Relaxed structures: P21/m TiS3(001) on F-43m AlAs(110)

4 cells of TiS3(001) on 3 of AlAs(110), with [010] along [1-1-2]; the film is strained by +2.0% and −1.6% in the plane and −0.1% along its normal. The learned potential PET-MAD placed the film on the substrate, for up to three pairs of terminations. DFT then relaxed up to 6 Å on each side of the interface, with the rest of the substrate held and the rest of the film rigid, and the same atoms of each slab alone.

The strained slab of P21/m TiS3(001) alone (72 S and 24 Ti atoms), relaxed in r2SCAN+rVV10:
96
Lattice="4.0073 5.6672 0 -8.0146 5.6672 0 0 0 38.4" pbc="T T F"
S 0.148 1.312 7.643
S -2.2 2.968 7.638
S -3.859 4.145 7.642
S 2.151 4.146 7.644
S -6.208 5.802 7.638
S -0.197 5.802 7.638
S -1.855 6.979 7.643
S -4.205 8.636 7.638
Ti -2.027 4.972 9.129
Ti -6.034 7.806 9.129
Ti -0.023 7.806 9.129
Ti -4.03 10.639 9.129
S -0.023 3.555 10.05
S -4.03 6.388 10.05
S 1.981 6.389 10.05
S -2.027 9.222 10.05
S -3.028 3.555 10.894
S -7.036 6.389 10.894
S -1.024 6.389 10.894
S -5.032 9.222 10.894
Ti -1.025 2.137 11.814
Ti -5.032 4.971 11.814
Ti 0.979 4.971 11.814
Ti -3.029 7.804 11.814
S 0.813 2.983 13.306
S -0.858 4.134 13.294
S -3.194 5.816 13.306
S 2.817 5.816 13.306
S -4.865 6.967 13.294
S 1.145 6.967 13.294
S -1.191 8.65 13.306
S -2.862 9.801 13.294
S -1.28 2.329 16.382
S -2.949 3.482 16.358
S -5.287 5.163 16.382
S 0.724 5.163 16.382
S -6.956 6.316 16.358
S -0.945 6.316 16.358
S -3.284 7.997 16.382
S -4.952 9.149 16.358
Ti -1.119 4.325 17.858
Ti -5.126 7.159 17.858
Ti 0.885 7.159 17.858
Ti -3.122 9.993 17.858
S 0.889 2.909 18.779
S -3.119 5.743 18.779
S 2.892 5.743 18.779
S -1.115 8.576 18.779
S -2.119 2.907 19.619
S -6.126 5.741 19.619
S -0.116 5.741 19.619
S -4.123 8.574 19.619
Ti -0.112 1.491 20.541
Ti -4.119 4.325 20.541
Ti 1.892 4.325 20.541
Ti -2.115 7.158 20.541
S 0.055 3.488 22.021
S -2.281 5.17 22.033
S -3.952 6.322 22.021
S 2.059 6.321 22.021
S -6.288 8.004 22.033
S -0.277 8.004 22.033
S -1.948 9.155 22.021
S -4.285 10.838 22.033
S -0.367 1.684 25.109
S -2.035 2.836 25.086
S -4.374 4.517 25.109
S 1.637 4.517 25.109
S -6.043 5.67 25.086
S -0.032 5.67 25.086
S -2.37 7.351 25.109
S -4.039 8.503 25.086
Ti -0.205 3.68 26.585
Ti -4.213 6.513 26.585
Ti 1.798 6.513 26.585
Ti -2.209 9.347 26.585
S -2.208 5.098 27.509
S -6.216 7.931 27.509
S -0.205 7.931 27.509
S -4.212 10.765 27.509
S -1.207 2.262 28.333
S -5.214 5.095 28.333
S 0.797 5.095 28.333
S -3.21 7.929 28.333
Ti -3.205 3.679 29.258
Ti -7.212 6.512 29.258
Ti -1.201 6.512 29.258
Ti -5.209 9.346 29.258
S 0.973 2.838 30.741
S -1.37 4.515 30.735
S -3.034 5.672 30.741
S 2.977 5.672 30.741
S -5.378 7.348 30.735
S 0.633 7.348 30.735
S -1.03 8.505 30.741
S -3.374 10.182 30.735
